Relaxed point defects in Be4SSe3 (P63mc)

Each is one defect in a periodic cell, named by the atoms that it adds and removes. Nearby atoms may have rearranged, and its site needn't be the most stable one. Unless it was free, the lattice is the bulk crystal's, which may come from another functional.

S in place of one Be atom (Be47S13Se36, charge -2), loosely relaxed in r2SCAN:
96
Lattice="0 0 -11.8335 0 -12.4305 0 -10.7651 -6.2152 0" pbc="T T T"
Be -3.589 -14.463 -11.773
Be -7.212 -8.303 -11.773
S -0.655 -7.91 -10.813
Se -3.691 -8.299 -9.656
Se -1.835 -5.082 -9.655
Se -7.095 -14.523 -9.639
S -3.567 -14.469 -9.637
Se -8.983 -11.437 -9.631
Se -5.354 -11.388 -9.638
Se -1.762 -11.358 -9.631
Se -10.756 -8.314 -9.638
S -7.195 -8.319 -9.638
Se -8.911 -5.236 -9.64
Se -5.392 -5.173 -9.637
Be -1.727 -7.289 -9.236
S -10.475 -14.666 -9.034
Be -5.284 -13.496 -8.923
Be -1.834 -13.477 -8.929
Be -7.186 -10.317 -8.927
Be -8.897 -7.319 -8.924
Be -5.483 -7.298 -8.917
Be -3.599 -4.034 -8.916
Be -10.668 -16.654 -8.775
Be -8.848 -13.508 -8.774
Be -3.569 -10.342 -8.825
Be -7.162 -4.152 -8.817
Be -0.005 -4.169 -8.824
Se -5.339 -13.47 -6.676
S -10.753 -10.374 -6.685
S -3.568 -10.362 -6.686
Se -7.156 -10.346 -6.679
Se -8.947 -7.285 -6.677
Se -5.402 -7.256 -6.681
Se -1.785 -7.257 -6.702
S -7.169 -4.148 -6.675
Se -3.593 -4.124 -6.68
Se -1.794 -1.059 -6.68
Se -10.741 -16.641 -6.556
Se -8.898 -13.453 -6.555
Be -5.299 -11.354 -5.956
Be -10.757 -8.377 -5.957
Be -3.567 -8.342 -5.979
Be -1.735 -5.17 -5.978
Be -5.441 -5.145 -5.956
Be -7.122 -14.583 -5.912
Be -1.859 -11.389 -5.919
Be -9.007 -11.339 -5.919
Be -8.874 -5.183 -5.912
Be -7.165 -8.295 -5.847
Be -0.001 -8.284 -5.835
Be -3.573 -2.076 -5.847
Se -3.609 -8.322 -3.756
Se -1.774 -5.143 -3.755
S -10.756 -14.507 -3.719
Se -7.134 -14.541 -3.703
Se -8.976 -11.37 -3.705
Se -5.367 -11.389 -3.718
Se -1.817 -11.401 -3.705
Se -10.761 -8.304 -3.718
S -7.173 -8.299 -3.721
Se -8.916 -5.196 -3.704
Se -5.38 -5.181 -3.718
S -3.575 -2.069 -3.72
Be -1.753 -7.276 -3.068
Be -10.745 -16.543 -2.968
Be -8.987 -13.5 -2.968
Be -5.304 -13.503 -2.984
Be -7.173 -10.294 -2.978
Be -8.902 -7.301 -2.984
Be -5.443 -7.298 -2.997
Be -3.579 -4.07 -2.996
Be -1.848 -1.073 -2.979
Be -10.763 -10.365 -2.875
Be -3.584 -10.359 -2.877
Be -7.154 -4.158 -2.86
Se -2.056 -7.103 -0.947
Se -10.733 -16.6 -0.826
Se -8.928 -13.483 -0.825
Se -5.345 -13.446 -0.759
S -3.571 -10.345 -0.759
Se -8.971 -7.291 -0.759
Se -5.477 -7.249 -0.766
S -0.003 -4.169 -0.756
Se -3.637 -4.064 -0.765
S -7.184 -16.57 -0.748
Se -7.172 -10.347 -0.748
Se -1.801 -1.046 -0.749
Be -8.966 -17.575 -0.084
Be -7.2 -14.523 -0.084
Be -9.02 -11.464 -0.072
Be -5.303 -11.34 -0.052
Be -1.76 -11.316 -0.074
Be -3.645 -8.32 -0.078
Be -1.794 -5.116 -0.077
Be -0.006 -2.167 -0.052
Be -5.465 -5.13 -0.049

S in place of one Be atom (Be47S13Se36, charge -4), loosely relaxed in r2SCAN:
96
Lattice="0 0 -11.8335 0 -12.4305 0 -10.7651 -6.2152 0" pbc="T T T"
Be -9.003 -11.355 -11.786
Be -3.562 -8.374 -11.796
Be -5.446 -5.136 -11.816
Be -1.693 -5.143 -11.789
Be -10.741 -14.505 -11.722
Be -7.146 -8.326 -11.697
Be -3.531 -2.064 -11.7
Se -7.047 -14.357 -9.888
Se -9.051 -5.297 -9.825
Se -8.956 -11.383 -9.596
Se -5.344 -11.363 -9.603
Se -1.819 -11.408 -9.603
Se -10.762 -8.313 -9.604
S -7.148 -8.3 -9.59
Se -3.548 -8.309 -9.574
S -0.011 -8.343 -9.607
Se -5.37 -5.179 -9.567
Se -1.734 -5.19 -9.57
S -3.538 -2.073 -9.59
Be -7.237 -16.5 -9.284
Be -10.751 -16.545 -8.87
Be -5.273 -13.498 -8.911
Be -7.203 -10.296 -8.884
Be -8.885 -7.308 -8.909
Be -1.835 -1.077 -8.865
Be -10.7 -10.369 -8.775
Be -3.576 -10.363 -8.755
Be -5.423 -7.308 -8.793
Be -1.691 -7.301 -8.837
Be -3.544 -4.077 -8.795
Be -8.932 -14.138 -8.632
S -8.202 -15.847 -7.703
Se -5.393 -13.541 -6.689
Se -8.912 -7.176 -6.691
Se -1.806 -13.461 -6.638
S -3.625 -10.409 -6.637
Se -0.141 -10.352 -6.613
S -10.739 -10.282 -6.644
Se -7.192 -10.334 -6.64
Se -5.34 -7.285 -6.633
Se -1.799 -7.245 -6.617
Se -3.535 -4.15 -6.634
Se -9.061 -13.33 -6.536
Be -8.712 -17.331 -6.161
Be -7.198 -14.893 -6.119
Be -5.367 -11.417 -5.962
Be -10.72 -8.282 -5.963
Be -1.915 -11.372 -5.905
Be -9.06 -11.277 -5.903
Be -3.635 -8.382 -5.946
Be -7.102 -8.237 -5.863
Be -1.728 -5.078 -5.947
Be -3.579 -2.15 -5.86
Be -0.022 -8.264 -5.815
S -6.802 -4.417 -5.67
S -10.746 -14.516 -3.673
Se -8.948 -11.357 -3.661
Se -5.347 -11.388 -3.707
Se -1.812 -11.421 -3.668
Se -3.536 -8.357 -3.67
Se -10.743 -8.313 -3.704
S -7.127 -8.278 -3.691
Se -1.694 -5.181 -3.668
Be -7.005 -4.267 -3.677
S -3.555 -2.111 -3.692
Se -7.149 -14.447 -3.641
Se -9.043 -5.221 -3.642
Se -5.114 -5.315 -3.395
Be -10.755 -16.527 -2.955
Be -8.992 -13.505 -2.966
Be -5.291 -13.517 -3.002
Be -7.141 -10.267 -2.975
Be -8.884 -7.289 -2.991
Be -1.701 -7.302 -2.964
Be -1.843 -1.105 -2.982
Be -3.566 -10.385 -2.859
Be -5.36 -7.327 -2.871
Be -3.491 -4.113 -2.861
Be -10.72 -10.359 -2.849
Se -5.271 -13.462 -0.785
Se -8.913 -7.327 -0.767
Se -8.991 -13.458 -0.746
S -10.733 -10.363 -0.711
Se -7.139 -10.371 -0.727
S -3.56 -10.371 -0.716
Se -0.007 -10.334 -0.739
Se -1.768 -7.259 -0.711
S -7.143 -4.169 -0.711
Se -1.756 -1.049 -0.729
Se -5.368 -7.315 -0.636
Se -3.517 -4.112 -0.628
Be -7.125 -14.581 -0.2
Be -8.875 -5.172 -0.156
Be -5.287 -11.379 -0.004
Be -1.826 -11.366 -0.001
Be -10.719 -8.365 -0.002

S in place of one Be atom (Be47S13Se36, charge -1, atomic moments summing to 0.7 μB), loosely relaxed in r2SCAN:
96
Lattice="0 0 -11.8335 0 -12.4305 0 -10.7651 -6.2152 0" pbc="T T T"
Be -3.581 -14.465 -11.762
Be -7.223 -8.275 -11.762
S -0.649 -8.021 -11.003
Se -3.676 -8.325 -9.656
Se -1.775 -5.198 -9.677
Se -7.095 -14.534 -9.636
Se -8.967 -11.435 -9.641
Se -5.356 -11.406 -9.635
Se -1.778 -11.382 -9.612
Se -10.755 -8.33 -9.632
S -7.189 -8.314 -9.63
Se -8.92 -5.221 -9.609
Se -5.384 -5.184 -9.636
S -3.552 -2.083 -9.632
Be -1.685 -7.42 -9.201
S -10.505 -14.656 -9.113
Be -5.275 -13.519 -8.913
Be -7.175 -10.318 -8.921
Be -8.899 -7.326 -8.906
Be -5.47 -7.3 -8.908
Be -3.568 -4.097 -8.927
Be -1.834 -1.078 -8.911
Be -10.7 -16.661 -8.757
Be -8.846 -13.5 -8.797
Be -10.752 -10.405 -8.826
Be -3.585 -10.367 -8.81
Be -7.15 -4.155 -8.797
Se -5.34 -13.479 -6.673
S -10.75 -10.374 -6.691
S -3.572 -10.371 -6.677
Se -7.156 -10.347 -6.679
Se -8.947 -7.277 -6.663
Se -5.4 -7.26 -6.678
Se -1.786 -7.269 -6.699
S -7.169 -4.154 -6.662
Se -3.582 -4.135 -6.691
Se -1.791 -1.057 -6.669
Se -10.748 -16.627 -6.553
Se -8.916 -13.46 -6.58
Be -5.305 -11.362 -5.952
Be -10.755 -8.376 -5.954
Be -3.575 -8.354 -5.98
Be -1.729 -5.169 -5.987
Be -5.433 -5.149 -5.956
Be -7.128 -14.585 -5.922
Be -1.86 -11.385 -5.911
Be -9.009 -11.34 -5.934
Be -8.883 -5.173 -5.898
Be -7.166 -8.295 -5.843
Be -0.005 -8.28 -5.835
Be -3.57 -2.081 -5.849
Se -3.615 -8.316 -3.758
Se -1.776 -5.137 -3.762
S -10.751 -14.476 -3.716
Se -7.131 -14.532 -3.713
S -3.573 -14.491 -3.721
Se -8.974 -11.356 -3.72
Se -5.37 -11.384 -3.716
Se -1.809 -11.382 -3.685
Se -10.762 -8.295 -3.716
S -7.183 -8.283 -3.717
Se -8.945 -5.166 -3.672
Se -5.386 -5.17 -3.717
Be -1.761 -7.264 -3.102
Be -8.965 -13.474 -2.988
Be -5.304 -13.497 -2.985
Be -7.174 -10.28 -2.982
Be 0.001 -10.251 -2.97
Be -8.912 -7.284 -2.98
Be -5.451 -7.286 -3.005
Be -3.582 -4.061 -3.006
Be -1.846 -1.067 -2.98
Be -10.76 -10.358 -2.887
Be -3.594 -10.354 -2.881
Be -7.158 -4.143 -2.86
Se -2.075 -7.11 -0.964
Se -8.869 -13.449 -0.849
Se -5.33 -13.442 -0.756
S -10.764 -10.373 -0.765
Se -7.174 -10.315 -0.751
S -3.589 -10.339 -0.757
Se -5.488 -7.237 -0.771
Se -3.626 -4.065 -0.77
S -7.181 -16.556 -0.739
Se -1.797 -13.464 -0.747
Se -0.015 -10.332 -0.75
Se -8.992 -7.242 -0.749
Be -7.17 -14.517 -0.076
Be -9.006 -11.433 -0.082
Be -3.686 -8.325 -0.075
Be -1.783 -5.104 -0.092
Be -8.935 -17.536 -0.025
Be -5.319 -11.338 -0.045
Be -1.831 -11.33 -0.032
Be -5.459 -5.127 -0.043
Be -0.006 -2.157 -0.042

S in place of one Be atom (Be47S13Se36, charge -3, atomic moments summing to 0.7 μB), loosely relaxed in r2SCAN:
96
Lattice="0 0 -11.8335 0 -12.4305 0 -10.7651 -6.2152 0" pbc="T T T"
Be -9.009 -11.348 -11.792
Be -3.565 -8.369 -11.816
Be -5.461 -5.129 -11.822
Be -1.701 -5.144 -11.808
Be -10.732 -14.511 -11.71
Be -7.151 -8.308 -11.722
Be -3.549 -2.072 -11.723
Se -7.078 -14.431 -9.813
Se -9.015 -5.249 -9.76
S -10.736 -14.579 -9.576
Se -8.954 -11.398 -9.604
Se -5.352 -11.382 -9.612
Se -1.821 -11.418 -9.618
Se -10.748 -8.308 -9.617
S -7.148 -8.301 -9.612
Se -3.536 -8.319 -9.595
Se -5.354 -5.197 -9.576
Se -1.728 -5.199 -9.59
S -3.544 -2.081 -9.608
Be -7.192 -16.544 -9.136
Be -5.28 -13.514 -8.912
Be -0.014 -10.352 -8.858
Be -7.204 -10.303 -8.9
Be -8.875 -7.297 -8.915
Be -1.831 -1.086 -8.882
Be -10.693 -10.371 -8.792
Be -3.58 -10.373 -8.771
Be -5.409 -7.331 -8.822
Be -1.675 -7.312 -8.846
Be -3.526 -4.084 -8.82
Be -8.915 -14.151 -8.557
S -8.07 -15.929 -7.451
Se -5.359 -13.532 -6.682
Se -1.788 -13.454 -6.654
Se -7.183 -10.351 -6.654
S -3.621 -10.411 -6.651
S -10.73 -10.278 -6.659
Se -5.327 -7.328 -6.664
Se -8.892 -7.199 -6.688
Se -3.49 -4.139 -6.661
Se -0.135 -10.363 -6.617
Se -1.783 -7.249 -6.63
Se -9.048 -13.324 -6.522
Be -7.088 -14.799 -5.96
Be -5.354 -11.406 -5.962
Be -3.613 -8.391 -5.964
Be -10.72 -8.286 -5.967
Be -1.704 -5.085 -5.964
Be -8.697 -5.029 -6.012
Be -1.914 -11.367 -5.923
Be -9.06 -11.265 -5.917
Be -7.088 -8.27 -5.883
Be -3.544 -2.142 -5.878
Be -0.016 -8.274 -5.822
S -6.6 -4.502 -5.66
Se -9.062 -17.621 -3.701
Se -7.183 -14.42 -3.673
Se -5.365 -11.384 -3.708
Se -1.83 -11.405 -3.677
Se -8.97 -11.344 -3.668
Se -10.752 -8.296 -3.71
S -7.147 -8.277 -3.71
Se -3.559 -8.335 -3.685
S -0.005 -8.288 -3.675
Se -1.727 -5.17 -3.683
S -3.565 -2.091 -3.708
Be -7.106 -4.188 -3.631
Se -5.224 -5.262 -3.459
Be -9.04 -13.478 -2.965
Be -5.294 -13.506 -2.997
Be -7.159 -10.267 -2.973
Be -0.026 -10.287 -2.963
Be -8.89 -7.283 -3.001
Be -1.722 -7.289 -2.964
Be -1.849 -1.086 -2.983
Be -3.586 -10.369 -2.862
Be -10.744 -10.346 -2.852
Be -5.403 -7.33 -2.921
Be -3.519 -4.079 -2.919
Se -5.309 -13.472 -0.776
Se -8.924 -7.292 -0.773
Se -8.991 -13.458 -0.744
S -10.743 -10.355 -0.721
Se -7.149 -10.359 -0.732
S -3.572 -10.368 -0.727
Se -0.007 -10.338 -0.743
Se -5.37 -7.293 -0.68
Se -1.76 -7.262 -0.713
S -7.161 -4.157 -0.722
Se -3.54 -4.123 -0.676
Se -1.773 -1.048 -0.739
Be -7.154 -14.59 -0.148
Be -8.878 -5.15 -0.109
Be -5.3 -11.376 -0.011
Be -1.838 -11.366 -0.013
Be -10.728 -8.357 -0.014

Se in place of one Be atom (Be47S12Se37, charge +2), loosely relaxed in r2SCAN:
96
Lattice="0 0 -11.8335 0 -12.4305 0 -10.7651 -6.2152 0" pbc="T T T"
Be -10.758 -14.503 -11.758
Be -3.587 -14.475 -11.767
Be -7.197 -8.297 -11.765
Se -8.989 -17.609 -9.651
Se -7.184 -14.485 -9.649
S -3.59 -14.486 -9.636
Se -8.986 -11.38 -9.637
Se -5.37 -11.381 -9.625
Se -1.813 -11.383 -9.636
S -7.188 -8.291 -9.635
Se -3.579 -8.309 -9.633
S -0.002 -8.285 -9.629
Se -5.411 -5.157 -9.56
Se -1.768 -5.176 -9.632
Se -0.002 -2.085 -9.624
Be -5.444 -7.316 -8.999
Be -3.557 -4.054 -8.999
Be -7.254 -16.53 -8.883
Be -9.044 -13.485 -8.924
Be -5.326 -13.493 -8.92
Be -1.847 -13.489 -8.927
Be -7.181 -10.299 -8.925
Be -0.019 -10.285 -8.922
Be -8.918 -7.285 -8.921
Be -1.728 -7.291 -8.916
Be -10.75 -10.353 -8.81
Be -3.586 -10.372 -8.808
S -7.502 -16.392 -6.776
Se -5.376 -13.488 -6.671
Se -9.025 -13.421 -6.679
Se -7.165 -10.352 -6.676
S -3.585 -10.389 -6.668
S -10.733 -10.342 -6.671
Se -0.056 -10.335 -6.678
Se -5.381 -7.531 -6.71
Se -1.783 -7.254 -6.668
Se -8.952 -7.249 -6.673
Se -3.332 -4.005 -6.712
Se -1.786 -1.038 -6.678
Se -5.421 -5.145 -5.957
Be -9.032 -17.586 -5.929
Be -7.233 -14.463 -5.931
Be -5.32 -11.37 -5.932
Be -1.866 -11.37 -5.925
Be -9.025 -11.343 -5.926
Be -10.754 -8.35 -5.93
Be -3.485 -8.442 -5.897
Be -1.598 -5.189 -5.892
Be -3.577 -14.398 -5.789
Be -7.26 -8.339 -5.784
Be -0.003 -8.283 -5.826
S -10.76 -14.506 -3.709
Se -7.169 -14.515 -3.71
S -3.578 -14.488 -3.692
Se -8.974 -11.39 -3.704
Se -5.364 -11.387 -3.706
Se -1.799 -11.389 -3.704
Se -10.758 -8.305 -3.704
S -7.181 -8.3 -3.688
Se -3.566 -8.321 -3.693
Se -8.957 -5.175 -3.71
Se -1.754 -5.181 -3.689
Se -5.338 -5.203 -3.465
Be -9.036 -13.5 -2.981
Be -5.322 -13.489 -2.972
Be -7.173 -10.315 -2.969
Be -0.004 -10.284 -2.977
Be -8.919 -7.29 -2.972
Be -1.711 -7.301 -2.961
Be -1.83 -1.06 -2.972
Be -10.735 -10.354 -2.863
Be -3.578 -10.386 -2.862
Be -5.431 -7.411 -2.939
Be -3.474 -4.018 -2.939
Be -7.242 -16.537 -2.85
Se -8.987 -13.471 -0.757
Se -5.371 -13.468 -0.752
Se -0.002 -10.341 -0.752
Se -8.962 -7.262 -0.753
S -7.18 -16.571 -0.736
S -10.758 -10.355 -0.747
S -3.586 -10.364 -0.746
Se -7.172 -10.348 -0.744
Se -5.393 -7.262 -0.72
Se -1.775 -7.26 -0.742
Se -3.581 -4.127 -0.72
Se -1.799 -1.044 -0.748
Be -8.932 -17.583 -0.047
Be -7.182 -14.547 -0.046
Be -9.028 -11.359 -0.037
Be -5.32 -11.356 -0.029
Be -1.852 -11.36 -0.036
Be -3.568 -8.37 -0.038
Be -1.709 -5.151 -0.036
Be -5.449 -5.138 -0.009
Be 0 -2.142 -0.028

Be in place of one S atom (Be49S11Se36, charge +2), loosely relaxed in r2SCAN:
96
Lattice="0 0 -11.8335 0 -12.4305 0 -10.7651 -6.2152 0" pbc="T T T"
Be -3.596 -14.501 -11.759
Be -7.169 -8.285 -11.758
Be -0.001 -8.256 -11.786
Be -0.003 -6.573 -10.145
Se -9.02 -11.407 -9.652
Se -1.745 -5.19 -9.653
Se -7.198 -14.551 -9.627
Se -5.369 -11.402 -9.619
Se -1.837 -11.417 -9.618
S -7.157 -8.299 -9.618
Se -3.566 -8.335 -9.626
Se -8.928 -5.2 -9.618
Se -5.397 -5.188 -9.619
S -3.608 -2.087 -9.619
Se 0 -2.089 -9.622
Be -8.926 -13.497 -8.853
Be -5.343 -13.508 -8.875
Be -8.892 -7.324 -8.873
Be -5.423 -7.294 -8.876
Be -1.833 -7.285 -8.857
Be -1.874 -1.111 -8.873
Be -7.048 -10.228 -8.845
Be -3.716 -4.015 -8.845
Be 0 -10.78 -8.734
Be -3.593 -10.378 -8.748
Be -7.171 -4.162 -8.748
Be 0.001 -4.088 -8.741
Se -8.992 -13.496 -6.677
Se -5.375 -13.49 -6.655
Se -7.175 -10.358 -6.658
Se -8.952 -7.275 -6.651
Se -5.39 -7.275 -6.656
Se -1.772 -7.281 -6.679
Se -3.589 -4.143 -6.658
S 0.001 -4.147 -6.654
Se -1.813 -1.06 -6.651
S -3.589 -10.377 -6.641
Se 0 -10.381 -6.635
S -7.176 -4.161 -6.64
Be -7.171 -14.591 -5.93
Be -9.035 -11.37 -5.949
Be -5.321 -11.38 -5.925
Be -1.873 -11.386 -5.904
Be -3.594 -8.376 -5.931
Be -8.892 -5.171 -5.904
Be -5.444 -5.166 -5.925
Be -1.73 -5.155 -5.95
Be 0 -2.137 -5.926
Be -7.173 -8.295 -5.819
Be -0.001 -8.299 -5.843
Be -3.593 -2.08 -5.819
Se -7.184 -14.524 -3.697
Se -8.982 -11.394 -3.719
Se -5.367 -11.394 -3.698
Se -1.803 -11.392 -3.677
S -7.174 -8.292 -3.699
Se -3.581 -8.309 -3.697
S 0 -8.3 -3.717
Se -8.962 -5.177 -3.677
Se -5.398 -5.179 -3.698
Se -1.782 -5.179 -3.719
S -3.592 -2.077 -3.699
Se 0 -2.089 -3.701
Be -9.038 -13.505 -3.022
Be -5.325 -13.507 -2.986
Be -7.17 -10.293 -3.001
Be 0 -10.292 -2.959
Be -8.908 -7.298 -2.981
Be -5.439 -7.292 -2.986
Be -1.726 -7.289 -3.022
Be -3.594 -4.078 -3.001
Be -1.856 -1.083 -2.981
Be -3.587 -10.367 -2.871
Be -7.177 -4.152 -2.871
Be 0 -4.147 -2.912
Se -7.161 -10.338 -0.755
Se -3.604 -4.123 -0.755
S 0.001 -4.134 -0.77
Se -8.981 -13.463 -0.743
Se -5.376 -13.479 -0.744
S -3.585 -10.366 -0.736
Se 0 -10.316 -0.675
Se -8.954 -7.263 -0.74
Se -5.389 -7.264 -0.744
Se -1.784 -7.248 -0.744
S -7.179 -4.15 -0.736
Se -1.81 -1.048 -0.74
Be -9.011 -11.328 -0.119
Be -1.753 -5.112 -0.119
Be -7.168 -14.585 -0.032
Be -5.319 -11.368 -0.032
Be -1.857 -11.37 -0.034
Be -3.598 -8.37 -0.032
Be -8.908 -5.154 -0.034
Be -5.446 -5.154 -0.032
Be 0 -2.129 -0.037

Be in place of one S atom (Be49S11Se36, charge +4), loosely relaxed in r2SCAN:
96
Lattice="0 0 -11.8335 0 -12.4305 0 -10.7651 -6.2152 0" pbc="T T T"
Be -0.001 -2.075 -11.8
Be -3.597 -14.489 -11.74
Be -7.168 -8.274 -11.74
Be 0.001 -5.329 -10.824
Se -7.148 -14.583 -9.62
S -3.594 -14.497 -9.612
Se -8.99 -11.424 -9.62
Se -5.366 -11.409 -9.606
Se -1.831 -11.421 -9.612
Se -3.618 -8.368 -9.621
S -7.171 -8.282 -9.612
Se -8.934 -5.205 -9.613
Se -5.399 -5.195 -9.606
Se -1.773 -5.21 -9.621
Se 0.001 -2.1 -9.578
Be -5.304 -13.511 -8.854
Be -5.461 -7.297 -8.854
Be -6.999 -10.178 -8.829
Be -8.888 -7.323 -8.844
Be -3.768 -3.961 -8.827
Be -1.876 -1.109 -8.845
Be -8.556 -13.341 -8.684
Be 0 -10.871 -8.693
Be -3.59 -10.409 -8.714
Be -2.208 -7.127 -8.685
Be -7.175 -4.194 -8.715
Be 0 -4.071 -8.64
Se -7.169 -10.366 -6.654
Se -3.596 -4.151 -6.654
Se -8.963 -13.5 -6.624
Se -5.367 -13.5 -6.643
S -3.587 -10.392 -6.627
Se 0.001 -10.404 -6.62
Se -8.957 -7.29 -6.632
Se -5.397 -7.285 -6.643
Se -1.802 -7.284 -6.625
S -7.177 -4.177 -6.628
S 0 -4.17 -6.595
Se -1.808 -1.075 -6.634
Be -7.136 -14.623 -5.899
Be -9.013 -11.367 -5.918
Be -5.315 -11.394 -5.913
Be -1.88 -11.407 -5.892
Be -3.629 -8.407 -5.899
Be -0.001 -8.334 -5.873
Be -8.885 -5.191 -5.893
Be -5.451 -5.18 -5.913
Be -1.752 -5.151 -5.917
Be -0.001 -2.141 -5.897
Be -7.177 -8.302 -5.809
Be -3.588 -2.086 -5.809
Se -7.162 -14.555 -3.683
Se -8.962 -11.41 -3.696
Se -5.365 -11.418 -3.693
Se -1.813 -11.427 -3.679
S -7.175 -8.307 -3.694
Se -3.603 -8.341 -3.684
S 0 -8.319 -3.731
Se -8.952 -5.212 -3.679
Se -5.4 -5.202 -3.693
Se -1.803 -5.194 -3.695
S -3.59 -2.091 -3.695
Se 0.001 -2.119 -3.661
Be -9.006 -13.531 -3.066
Be -1.759 -7.316 -3.066
Be -5.315 -13.522 -2.978
Be 0.001 -10.357 -3.023
Be -7.141 -10.295 -3.011
Be -8.902 -7.322 -2.969
Be -5.448 -7.307 -2.979
Be 0.001 -4.197 -3.004
Be -3.624 -4.079 -3.01
Be -1.862 -1.107 -2.97
Be -3.589 -10.398 -2.868
Be -7.176 -4.182 -2.869
Se -8.94 -13.49 -0.758
Se -7.104 -10.32 -0.762
Se -1.824 -7.275 -0.758
Se -3.66 -4.104 -0.761
Se -5.372 -13.484 -0.736
S -3.582 -10.386 -0.729
Se 0 -10.415 -0.745
Se -8.958 -7.285 -0.725
Se -5.394 -7.269 -0.736
S -7.183 -4.171 -0.729
S 0 -4.175 -0.685
Se -1.807 -1.07 -0.726
Be 0 -8.327 -0.569
Be -8.841 -11.374 -0.178
Be -1.923 -5.158 -0.178
Be -7.126 -14.624 -0.028
Be -5.295 -11.388 -0.013
Be -1.874 -11.391 -0.025
Be -3.64 -8.409 -0.029
Be -8.89 -5.175 -0.025
Be -5.47 -5.173 -0.014

Be in place of one S atom (Be49S11Se36, charge -2), loosely relaxed in r2SCAN:
96
Lattice="0 0 -11.8335 0 -12.4305 0 -10.7651 -6.2152 0" pbc="T T T"
Be -3.619 -14.51 -11.753
Be -3.598 -8.353 -11.811
Be -7.186 -8.258 -11.752
Be -1.745 -5.143 -11.813
Be -10.761 -14.503 -11.695
Be -10.013 -14.923 -9.83
Se -9.067 -17.509 -9.611
Se -7.34 -14.477 -9.617
S -3.661 -14.514 -9.63
Se -5.426 -11.386 -9.626
Se -1.884 -11.42 -9.615
Se -8.99 -11.296 -9.616
Se -3.586 -8.306 -9.633
S -7.203 -8.221 -9.63
Se -1.778 -5.167 -9.635
Se -5.433 -5.147 -9.629
Se -0.036 -2.04 -9.629
Be -5.408 -7.296 -8.952
Be -5.403 -13.497 -8.918
Be -1.925 -13.501 -8.924
Be -7.207 -10.231 -8.923
Be -8.955 -7.23 -8.916
Be -3.56 -4.1 -8.95
Be -7.235 -16.548 -8.812
Be -9.259 -13.34 -8.76
Be -3.637 -10.329 -8.841
Be -0.224 -10.176 -8.77
Be -0.611 -7.929 -8.836
Be -0.051 -4.115 -8.84
Se -1.674 -7.325 -6.754
S -7.188 -16.568 -6.669
Se -5.369 -13.479 -6.672
S -3.595 -10.368 -6.678
S -10.761 -10.35 -6.676
Se -7.169 -10.326 -6.67
Se -8.954 -7.26 -6.669
Se -5.368 -7.259 -6.685
Se -3.577 -4.153 -6.682
Se -1.822 -1.058 -6.671
Se -8.949 -13.434 -6.555
Se -0.016 -10.393 -6.557
Be -5.32 -11.351 -5.952
Be -3.517 -8.355 -5.998
Be -1.701 -5.21 -6.002
Be -5.442 -5.146 -5.97
Be -0.008 -2.146 -5.954
Be -7.168 -14.56 -5.93
Be -1.877 -11.38 -5.923
Be -9.024 -11.328 -5.921
Be -7.153 -8.274 -5.851
Be -8.917 -5.158 -5.929
Be -10.744 -14.514 -5.772
Be -3.589 -2.097 -5.85
S -10.759 -14.506 -3.667
Se -7.169 -14.523 -3.698
Se -5.385 -11.385 -3.705
Se -1.842 -11.4 -3.699
Se -8.992 -11.348 -3.697
S -7.177 -8.276 -3.711
Se -3.576 -8.298 -3.726
Se -8.951 -5.177 -3.697
Se -5.403 -5.167 -3.717
Se -1.779 -5.186 -3.73
S -3.598 -2.08 -3.71
Se -0.011 -2.076 -3.707
Be -9.02 -13.475 -2.99
Be -5.33 -13.504 -2.975
Be -1.874 -13.503 -2.976
Be -7.186 -10.274 -2.975
Be -0.018 -10.314 -2.987
Be -8.915 -7.282 -2.975
Be -5.433 -7.284 -2.994
Be -3.586 -4.088 -2.993
Be -7.182 -16.574 -2.858
Be -3.603 -10.352 -2.87
Be -1.728 -7.291 -2.943
Be -0.018 -4.137 -2.869
Se -8.997 -13.441 -0.802
Se -0.035 -10.352 -0.799
Se -5.403 -7.246 -0.761
Se -3.607 -4.131 -0.759
S -7.208 -16.558 -0.734
Se -5.393 -13.468 -0.741
Se -1.836 -13.474 -0.744
S -3.61 -10.355 -0.749
Se -7.191 -10.322 -0.743
Se -1.782 -7.263 -0.726
Se -8.978 -7.245 -0.741
S -0.017 -4.13 -0.748
Be -8.974 -17.539 -0.021
Be -7.244 -14.536 -0.026
Be -9.05 -11.36 -0.017
Be -5.34 -11.346 -0.023
Be -1.864 -11.343 -0.015
Be -5.468 -5.132 -0.026
Be -0.024 -2.134 -0.025
